Relaxed structures: I4/m CsAgO(101) on Pm-3m CsHgF3(110)

2 cells of CsAgO(101) on 4 of CsHgF3(110), with [1-1-1] along [1-11]; the film is strained by +1.8% and −3.0% in the plane and +0.7% along its normal. The learned potential PET-MAD placed the film on the substrate, for up to three pairs of terminations. DFT then relaxed up to 6 Å on each side of the interface, with the rest of the substrate held and the rest of the film rigid, and the same atoms of each slab alone.

The interface (32 Ag, 60 Cs, 84 F, 28 Hg and 32 O atoms), relaxed in r2SCAN+rVV10:
236
Lattice="4.5725 6.4665 0 -13.7176 6.4665 0 0 0 57.6" pbc="T T F"
F -6.861 4.933 6.783
F -2.289 4.933 6.783
F 2.284 4.933 6.783
F -6.861 11.399 6.783
Hg -6.857 3.244 8.007
Hg -2.285 3.244 8.007
Hg 2.288 3.244 8.007
Hg -6.857 9.711 8.007
F -4.57 2.889 8.096
F 0.002 2.889 8.096
Cs -9.147 6.312 8.069
Cs -4.574 6.312 8.069
Cs -0.002 6.312 8.069
F -9.143 9.356 8.096
F -4.57 9.356 8.096
Cs -9.147 12.778 8.069
F -2.285 1.606 9.418
F -11.43 8.072 9.418
F -6.858 8.072 9.418
F -2.285 8.072 9.418
F -6.863 4.86 9.802
F -2.291 4.86 9.802
F 2.282 4.86 9.802
F -6.863 11.327 9.802
F 0.004 0.113 11.257
Cs -4.571 3.266 11.255
Cs 0.002 3.266 11.255
Hg -11.428 6.524 11.262
Hg -6.856 6.524 11.262
Hg -2.283 6.524 11.262
Hg 2.289 6.524 11.262
F -9.141 6.579 11.257
F -4.568 6.579 11.257
F 0.004 6.579 11.257
Cs -9.143 9.732 11.255
Cs -4.571 9.732 11.255
F -2.286 1.617 12.872
F -6.859 4.85 12.872
F -2.286 4.85 12.872
F 2.286 4.85 12.872
F -11.431 8.083 12.872
F -6.859 8.083 12.872
F -2.286 8.083 12.872
F -6.859 11.316 12.872
Cs 0 0 14.489
Hg -6.859 3.233 14.489
F -4.572 3.233 14.489
Hg -2.286 3.233 14.489
F 0 3.233 14.489
Hg 2.286 3.233 14.489
Cs -9.145 6.466 14.489
Cs -4.573 6.466 14.489
Cs 0 6.466 14.489
F -9.145 9.7 14.489
Hg -6.859 9.7 14.489
F -4.573 9.7 14.489
F -2.286 1.617 16.106
F -6.859 4.85 16.106
F -2.286 4.85 16.106
F 2.286 4.85 16.106
F -11.431 8.083 16.106
F -6.859 8.083 16.106
F -2.286 8.083 16.106
F -6.859 11.316 16.106
F 0 0 17.722
Cs -4.572 3.233 17.722
Cs 0 3.233 17.722
Hg -11.431 6.466 17.722
F -9.145 6.466 17.722
Hg -6.859 6.466 17.722
F -4.573 6.466 17.722
Hg -2.286 6.466 17.722
F 0 6.466 17.722
Hg 2.286 6.466 17.722
Cs -9.145 9.7 17.722
Cs -4.573 9.7 17.722
F -2.286 1.617 19.339
F -6.859 4.85 19.339
F -2.286 4.85 19.339
F 2.286 4.85 19.339
F -11.431 8.083 19.339
F -6.859 8.083 19.339
F -2.286 8.083 19.339
F -6.859 11.316 19.339
Cs 0 0 20.956
Hg -6.859 3.233 20.956
F -4.572 3.233 20.956
Hg -2.286 3.233 20.956
F 0 3.233 20.956
Hg 2.286 3.233 20.956
Cs -9.145 6.466 20.956
Cs -4.573 6.466 20.956
Cs 0 6.466 20.956
F -9.145 9.7 20.956
Hg -6.859 9.7 20.956
F -4.573 9.7 20.956
F -2.286 1.617 22.572
F -6.859 4.85 22.572
F -2.286 4.85 22.572
F 2.286 4.85 22.572
F -11.431 8.083 22.572
F -6.859 8.083 22.572
F -2.286 8.083 22.572
F -6.859 11.316 22.572
Cs -4.548 3.221 24.041
Cs -0.035 3.259 24.1
F -13.711 6.466 24.135
F -4.521 6.57 24.125
Hg -11.431 6.4 24.166
F -0.022 6.447 24.195
Hg -6.872 6.512 24.167
Hg -2.273 6.49 24.218
Hg 2.25 6.476 24.186
Cs -9.11 9.638 24.248
Cs -4.585 9.699 24.189
F -9.205 6.402 24.322
F -6.645 4.753 25.562
F -2.437 4.769 25.715
F 2.233 4.793 25.745
F -11.487 8.016 25.783
F -6.895 8.056 25.813
F -2.558 1.542 26.046
F -6.81 11.121 25.966
F -2.047 7.939 26.106
Cs 4.457 6.428 27.022
Cs -4.692 6.602 27.11
F -0.246 2.914 27.249
Hg -6.669 3.322 27.329
F -4.328 9.542 27.268
Hg -11.567 9.472 27.356
F -9.265 9.642 27.43
Hg -2.53 3.224 27.487
Cs 0.067 6.014 27.492
Cs -8.991 6.56 27.464
Hg -6.642 10.121 27.825
F -4.669 2.591 28.204
F -6.69 5.037 28.641
F -2.751 4.959 28.73
F -11.657 6.208 28.787
F 1.873 4.101 29.127
O -6.643 9.588 29.799
Cs -2.2 7.538 29.88
Cs -9.177 10.894 30.065
O -0.004 6.269 30.832
Ag -5.367 8.409 30.934
Ag -5.83 11.253 30.912
Cs -5.006 4.656 30.964
Cs -12.028 8.038 31.067
Ag 1.455 5.099 31.619
Ag 0.9 7.918 31.561
O -9.846 6.345 32.128
O -4.144 7.293 32.125
O -2.902 3.122 32.415
O -10.751 10.431 32.46
Ag -8.298 5.224 32.843
Ag -3.196 8.931 32.922
Ag -1.324 2.036 33.067
Cs -1.779 5.589 33.186
Ag 3.855 5.67 33.155
Cs -8.57 8.694 33.22
O -6.78 4.102 33.642
O 0.229 0.907 33.754
Cs -5.404 6.494 34.741
Cs -11.243 5.944 34.807
Cs -4.507 2.751 34.853
Cs 1.471 3.334 34.883
O -3.098 5.166 35.96
O -9.956 8.399 35.96
Cs 3.331 6.977 36.418
Cs -3.528 10.21 36.418
Ag -1.548 4.088 36.723
Ag -2.255 6.88 36.71
Ag -8.407 7.321 36.723
Ag -9.114 10.113 36.71
O -0.001 3.008 37.488
O -6.86 6.241 37.488
O -1.406 8.589 37.46
O -8.264 11.823 37.46
Ag 0.849 4.716 38.242
Ag 0.144 7.512 38.225
Ag -6.01 7.95 38.242
Ag -6.715 10.745 38.225
Cs -4.741 4.619 38.529
Cs -11.6 7.852 38.529
O 1.689 6.43 38.992
O -5.17 9.664 38.992
Cs -1.574 2.414 40.091
Cs -8.432 5.647 40.091
Cs -2.913 8.31 40.148
Cs -9.772 11.544 40.148
O 0.679 1.061 41.249
O -6.18 4.294 41.249
Cs 0.248 6.105 41.708
Cs -6.611 9.338 41.708
Ag 1.521 2.775 42
Ag -4.631 3.216 42.012
Ag -5.337 6.008 42
Ag -11.489 6.449 42.012
O 2.371 4.484 42.75
O -4.488 7.718 42.75
O -3.083 2.136 42.777
O -9.942 5.369 42.777
Ag -2.234 3.845 43.531
Ag -2.938 6.64 43.514
Ag -9.092 7.078 43.531
Ag -9.797 9.873 43.514
Cs -0.965 0.513 43.818
Cs -7.823 3.747 43.818
O -1.393 5.559 44.281
O -8.252 8.792 44.281
Cs -0.032 7.989 45.348
Cs -6.891 11.223 45.348
Cs 0.85 4.175 45.473
Cs -6.009 7.408 45.473
O 2.229 6.589 46.605
O -4.629 9.822 46.605
Cs -2.844 5.208 47.015
Cs -9.703 8.441 47.015
Ag 3.813 5.476 47.296
Ag -3.046 8.71 47.296
Ag -1.537 1.84 47.405
Ag -8.396 5.073 47.405
O -1.477 7.573 47.965
O -8.335 10.806 47.965
O -0.725 3.543 48.24
O -7.584 6.776 48.24
Ag -5.239 2.807 48.761
Ag -12.097 6.04 48.761
Ag 0.858 2.401 48.902
Ag -6.001 5.635 48.902
Cs 0.685 6.025 49.022
Cs -6.174 9.258 49.022
O -4.424 4.515 49.492
O -11.283 7.748 49.492
Cs -2.243 3.752 50.741
Cs -9.101 6.985 50.741

The strained slab of I4/m CsAgO(101) alone (32 Ag, 32 Cs and 32 O atoms), relaxed in r2SCAN+rVV10:
96
Lattice="4.5725 6.4665 0 -13.7176 6.4665 0 0 0 34.56" pbc="T T F"
Cs -2.293 7.006 6.766
Cs -9.148 10.238 6.76
O -0.082 6.197 7.9
O -6.938 9.431 7.897
Cs -5.169 4.7 8.415
Cs -12.028 7.933 8.41
Ag 1.485 5.081 8.518
Ag -5.373 8.316 8.52
Ag 0.752 7.897 8.638
Ag -6.105 11.132 8.633
O -3.801 7.181 9.21
O -10.658 10.413 9.203
O -3.022 3.135 9.44
O -9.879 6.37 9.436
Ag 3.881 5.654 10.013
Ag -2.979 8.889 10.018
Ag -1.451 2.009 10.11
Ag -8.31 5.244 10.11
Cs -1.672 5.516 10.393
Cs -8.531 8.75 10.39
O 0.133 0.899 10.802
O -6.728 4.135 10.806
Cs 1.49 3.326 11.945
Cs -5.37 6.562 11.948
Cs -4.473 2.737 12.04
Cs -11.331 5.97 12.038
O -3.12 5.171 13.116
O -9.979 8.405 13.116
Cs 3.308 6.982 13.575
Cs -3.551 10.216 13.575
Ag -1.571 4.093 13.88
Ag -2.277 6.886 13.867
Ag -8.43 7.326 13.88
Ag -9.136 10.119 13.867
O -0.023 3.014 14.644
O -6.882 6.247 14.644
O -1.428 8.595 14.617
O -8.287 11.828 14.617
Ag 0.826 4.722 15.398
Ag 0.122 7.518 15.382
Ag -6.032 7.955 15.398
Ag -6.737 10.751 15.382
Cs -4.763 4.624 15.685
Cs -11.622 7.857 15.685
O 1.667 6.436 16.148
O -5.192 9.669 16.148
Cs -1.596 2.42 17.248
Cs -8.455 5.653 17.248
Cs -2.935 8.316 17.304
Cs -9.794 11.549 17.304
O 0.656 1.066 18.406
O -6.202 4.3 18.406
Cs 0.226 6.111 18.864
Cs -6.633 9.344 18.864
Ag 1.499 2.781 19.156
Ag -4.653 3.221 19.169
Ag -5.36 6.014 19.156
Ag -11.512 6.455 19.169
O -3.106 2.142 19.933
O 2.349 4.49 19.906
O -9.964 5.375 19.933
O -4.51 7.723 19.906
Ag -2.256 3.85 20.688
Ag -2.961 6.646 20.671
Ag -9.115 7.084 20.688
Ag -9.819 9.879 20.671
Cs -0.987 0.519 20.975
Cs -7.846 3.752 20.975
O -1.416 5.564 21.438
O -8.274 8.798 21.438
Cs -0.054 7.995 22.504
Cs -6.913 11.228 22.504
Cs 0.828 4.181 22.629
Cs -6.031 7.414 22.629
O 2.207 6.594 23.762
O -4.652 9.828 23.762
Cs -2.867 5.213 24.172
Cs -9.725 8.447 24.172
Ag 3.791 5.482 24.453
Ag -3.068 8.715 24.453
Ag -1.56 1.845 24.561
Ag -8.418 5.078 24.561
O -1.499 7.579 25.122
O -8.358 10.812 25.122
O -0.748 3.548 25.397
O -7.606 6.782 25.397
Ag -5.261 2.813 25.917
Ag -12.12 6.046 25.917
Ag 0.835 2.407 26.059
Ag -6.024 5.64 26.059
Cs 0.662 6.03 26.178
Cs -6.196 9.264 26.178
O -4.447 4.521 26.648
O -11.306 7.754 26.648
Cs -2.265 3.758 27.897
Cs -9.124 6.991 27.897

The interface (32 Ag, 60 Cs, 84 F, 28 Hg and 32 O atoms), relaxed in r2SCAN+rVV10:
236
Lattice="4.5725 6.4665 0 -13.7176 6.4665 0 0 0 57.6" pbc="T T F"
F -6.861 4.933 6.821
F -2.289 4.933 6.821
F 2.284 4.933 6.821
F -6.861 11.399 6.821
Hg -6.857 3.244 8.044
Hg -2.285 3.244 8.044
Hg 2.288 3.244 8.044
Hg -6.857 9.711 8.044
F -4.57 2.889 8.134
F 0.002 2.889 8.134
Cs -9.147 6.312 8.107
Cs -4.574 6.312 8.107
Cs -0.002 6.312 8.107
F -9.143 9.356 8.134
F -4.57 9.356 8.134
Cs -9.147 12.778 8.107
F -2.285 1.606 9.456
F -11.43 8.072 9.456
F -6.858 8.072 9.456
F -2.285 8.072 9.456
F -6.863 4.86 9.839
F -2.291 4.86 9.839
F 2.282 4.86 9.839
F -6.863 11.327 9.839
F 0.004 0.113 11.295
Cs -4.571 3.266 11.292
Cs 0.002 3.266 11.292
Hg -11.428 6.524 11.3
Hg -6.856 6.524 11.3
Hg -2.283 6.524 11.3
Hg 2.289 6.524 11.3
F -9.141 6.579 11.295
F -4.568 6.579 11.295
F 0.004 6.579 11.295
Cs -9.143 9.732 11.292
Cs -4.571 9.732 11.292
F -2.286 1.617 12.91
F -6.859 4.85 12.91
F -2.286 4.85 12.91
F 2.286 4.85 12.91
F -11.431 8.083 12.91
F -6.859 8.083 12.91
F -2.286 8.083 12.91
F -6.859 11.316 12.91
Cs 0 0 14.527
Hg -6.859 3.233 14.527
F -4.572 3.233 14.527
Hg -2.286 3.233 14.527
F 0 3.233 14.527
Hg 2.286 3.233 14.527
Cs -9.145 6.466 14.527
Cs -4.573 6.466 14.527
Cs 0 6.466 14.527
F -9.145 9.7 14.527
Hg -6.859 9.7 14.527
F -4.573 9.7 14.527
F -2.286 1.617 16.143
F -6.859 4.85 16.143
F -2.286 4.85 16.143
F 2.286 4.85 16.143
F -11.431 8.083 16.143
F -6.859 8.083 16.143
F -2.286 8.083 16.143
F -6.859 11.316 16.143
F 0 0 17.76
Cs -4.572 3.233 17.76
Cs 0 3.233 17.76
Hg -11.431 6.466 17.76
F -9.145 6.466 17.76
Hg -6.859 6.466 17.76
F -4.573 6.466 17.76
Hg -2.286 6.466 17.76
F 0 6.466 17.76
Hg 2.286 6.466 17.76
Cs -9.145 9.7 17.76
Cs -4.573 9.7 17.76
F -2.286 1.617 19.377
F -6.859 4.85 19.377
F -2.286 4.85 19.377
F 2.286 4.85 19.377
F -11.431 8.083 19.377
F -6.859 8.083 19.377
F -2.286 8.083 19.377
F -6.859 11.316 19.377
Cs 0 0 20.993
Hg -6.859 3.233 20.993
F -4.572 3.233 20.993
Hg -2.286 3.233 20.993
F 0 3.233 20.993
Hg 2.286 3.233 20.993
Cs -9.145 6.466 20.993
Cs -4.573 6.466 20.993
Cs 0 6.466 20.993
F -9.145 9.7 20.993
Hg -6.859 9.7 20.993
F -4.573 9.7 20.993
F -2.286 1.617 22.61
F -6.859 4.85 22.61
F -2.286 4.85 22.61
F 2.286 4.85 22.61
F -11.431 8.083 22.61
F -6.859 8.083 22.61
F -2.286 8.083 22.61
F -6.859 11.316 22.61
Cs -4.553 3.228 24.139
Cs -4.548 9.711 24.06
Cs -0.013 3.167 24.204
F -0.002 6.449 24.248
Hg -11.416 6.481 24.202
F -9.07 6.542 24.232
Hg -6.82 6.502 24.223
Hg -2.303 6.481 24.232
F -4.563 6.556 24.207
Cs -9.167 9.691 24.247
Hg 2.265 6.422 24.251
F 4.504 6.399 24.252
F -6.593 11.22 25.648
F -6.869 4.774 25.697
F -2.464 4.804 25.708
F -11.413 8.03 25.821
F -2.447 1.518 25.942
F 2.262 4.565 25.957
F -6.616 7.959 26.062
F -2.33 8.053 26.114
F -0.234 3.035 27.233
Cs 0.055 6.16 27.26
Cs -13.619 6.517 27.273
Cs -9.185 6.674 27.316
F -8.852 9.636 27.328
Hg -6.588 9.719 27.389
Hg -2.458 9.715 27.394
Hg -2.429 3.217 27.484
Hg 2.207 3.346 27.721
Cs -4.738 6.084 27.71
F -4.608 2.744 27.853
F -4.61 9.018 28.268
F -6.679 11.514 28.642
F -2.19 4.999 28.701
F -7.254 4.741 28.817
F 2.489 5.616 28.942
O -11.385 8.932 29.565
Cs -2.113 7.736 29.968
Cs -8.925 10.387 30.125
Ag -11.909 7.313 30.776
Ag 1.249 3.758 30.865
O -4.036 6.178 30.995
Cs -5.174 10.769 30.999
Cs 1.601 7.474 31.058
Ag -4.725 4.361 31.546
Ag -5.621 7.257 31.575
O -12.262 5.793 32.123
O 0.332 4.952 32.26
O -7.186 8.333 32.324
O -0.864 9.025 32.262
Ag -0.036 0.46 32.932
Ag -0.597 3.268 32.978
Ag -6.98 3.642 33.064
Ag -7.849 6.54 33.072
Cs -2.041 6.433 33.318
Cs -9.152 9.838 33.579
O -1.55 1.592 33.712
O -8.528 4.749 33.809
Cs -3.889 2.916 34.84
Cs 1.586 5.682 34.824
Cs -10.852 6.136 34.832
Cs -5.316 8.813 34.827
O -0.723 6.987 36.013
O -7.582 10.22 36.013
Cs -0.292 1.943 36.472
Cs -7.151 5.176 36.472
Ag -1.566 5.273 36.764
Ag -2.272 8.065 36.777
Ag -8.424 8.506 36.764
Ag -9.131 11.298 36.777
O -2.415 3.563 37.514
O 3.039 5.912 37.541
O -9.274 6.796 37.514
O -3.82 9.145 37.541
Ag 2.189 4.203 38.295
Ag -3.965 4.641 38.279
Ag -4.67 7.436 38.295
Ag -10.824 7.874 38.279
Cs 0.92 7.534 38.583
Cs -5.939 10.767 38.583
O 1.349 2.489 39.046
O -5.51 5.722 39.046
Cs -6.82 3.272 40.145
Cs -13.678 6.505 40.145
Cs -0.908 3.842 40.201
Cs -7.767 7.076 40.201
O -2.213 1.392 41.303
O -9.072 4.625 41.303
Cs -4.069 6.048 41.761
Cs -10.928 9.281 41.761
Ag -3.763 2.47 42.066
Ag -10.621 5.704 42.066
Ag 1.517 6.144 42.053
Ag -5.342 9.378 42.053
O -5.31 3.55 42.83
O 0.667 4.435 42.803
O -12.169 6.783 42.83
O -6.191 7.668 42.803
Ag -0.883 5.513 43.568
Ag -1.587 8.308 43.584
Ag -7.741 8.746 43.568
Ag -8.446 11.541 43.584
Cs -0.57 1.939 43.872
Cs -7.429 5.173 43.872
O -2.428 6.594 44.335
O -9.286 9.827 44.335
Cs -3.747 4.195 45.475
Cs 2.147 4.76 45.463
Cs -10.606 7.429 45.475
Cs -4.712 7.994 45.463
O 0.785 2.324 46.633
O -6.074 5.558 46.633
Cs -0.949 7.072 47.018
Cs -7.808 10.306 47.018
Ag -0.052 0.579 47.346
Ag -6.911 3.812 47.346
Ag -0.716 3.463 47.452
Ag -7.574 6.697 47.452
O 3.675 5.292 48.026
O -3.183 8.525 48.026
O -2.184 4.62 48.31
O -9.042 7.854 48.31
Ag 2.199 6.442 48.843
Ag -4.66 9.676 48.843
Ag -3.043 2.857 48.98
Ag -9.902 6.09 48.98
Cs -4.53 6.11 49.042
Cs -11.389 9.343 49.042
O 0.684 7.577 49.557
O -6.175 10.811 49.557
Cs -1.011 5.926 50.714
Cs -7.87 9.159 50.714

The strained slab of I4/m CsAgO(101) alone (32 Ag, 32 Cs and 32 O atoms), relaxed in r2SCAN+rVV10:
96
Lattice="4.5725 6.4665 0 -13.7176 6.4665 0 0 0 34.56" pbc="T T F"
Cs -1.538 5.292 6.844
Cs -8.435 8.359 6.839
O -3.78 5.994 7.973
O -10.639 9.213 7.955
Cs 1.357 7.5 8.485
Cs -5.565 10.711 8.487
Ag 1.521 3.872 8.579
Ag -5.351 7.097 8.597
Ag -4.607 4.286 8.696
Ag -11.474 7.521 8.71
O -0.038 5.02 9.278
O -6.929 8.226 9.283
O -5.402 2.573 9.485
O -12.269 5.82 9.522
Ag -0.863 3.313 10.091
Ag -7.744 6.513 10.088
Ag -0.114 0.486 10.195
Ag -6.977 3.692 10.161
Cs -2.177 6.666 10.466
Cs -9.051 9.899 10.457
O -1.692 1.605 10.884
O -8.561 4.794 10.867
Cs 1.522 5.617 12.012
Cs -5.343 8.834 12.011
Cs -3.959 2.974 12.1
Cs -10.809 6.193 12.109
O -0.731 6.992 13.176
O -7.59 10.225 13.176
Cs -0.301 1.947 13.634
Cs -7.159 5.181 13.634
Ag -1.574 5.277 13.926
Ag -2.28 8.07 13.939
Ag -8.433 8.511 13.926
Ag -9.139 11.303 13.939
O -2.423 3.568 14.676
O 3.031 5.916 14.703
O -9.282 6.801 14.676
O -3.828 9.15 14.703
Ag -3.973 4.646 15.441
Ag -10.832 7.879 15.441
Ag 2.181 4.208 15.457
Ag -4.678 7.441 15.457
Cs 0.912 7.539 15.745
Cs -5.947 10.772 15.745
O 1.341 2.494 16.208
O -5.518 5.727 16.208
Cs 0.031 0.043 17.307
Cs -6.828 3.277 17.307
Cs -0.916 3.847 17.364
Cs -7.775 7.08 17.364
O -2.221 1.397 18.465
O -9.08 4.63 18.465
Cs -4.077 6.053 18.923
Cs -10.936 9.286 18.923
Ag -3.771 2.475 19.228
Ag -10.629 5.708 19.228
Ag 1.509 6.149 19.215
Ag -5.35 9.383 19.215
O -5.318 3.555 19.993
O 0.659 4.44 19.965
O -12.177 6.788 19.993
O -6.2 7.673 19.965
Ag -0.891 5.517 20.73
Ag -1.595 8.313 20.747
Ag -7.749 8.751 20.73
Ag -8.454 11.546 20.747
Cs -0.578 1.944 21.034
Cs -7.437 5.178 21.034
O -2.436 6.599 21.497
O -9.294 9.832 21.497
Cs -3.755 4.2 22.638
Cs 2.139 4.765 22.625
Cs -10.614 7.433 22.638
Cs -4.72 7.998 22.625
O 0.777 2.329 23.796
O -6.082 5.563 23.796
Cs -0.957 7.077 24.18
Cs -7.816 10.31 24.18
Ag -0.061 0.583 24.509
Ag -6.919 3.817 24.509
Ag -0.724 3.468 24.615
Ag -7.583 6.702 24.615
O 3.667 5.296 25.189
O -3.191 8.53 25.189
O -2.192 4.625 25.473
O -9.051 7.858 25.473
Ag 2.191 6.447 26.005
Ag -4.668 9.68 26.005
Ag -3.051 2.862 26.142
Ag -9.91 6.095 26.142
Cs -4.538 6.115 26.204
Cs -11.397 9.348 26.204
O 0.675 7.582 26.719
O -6.183 10.816 26.719
Cs -1.019 5.931 27.876
Cs -7.878 9.164 27.876
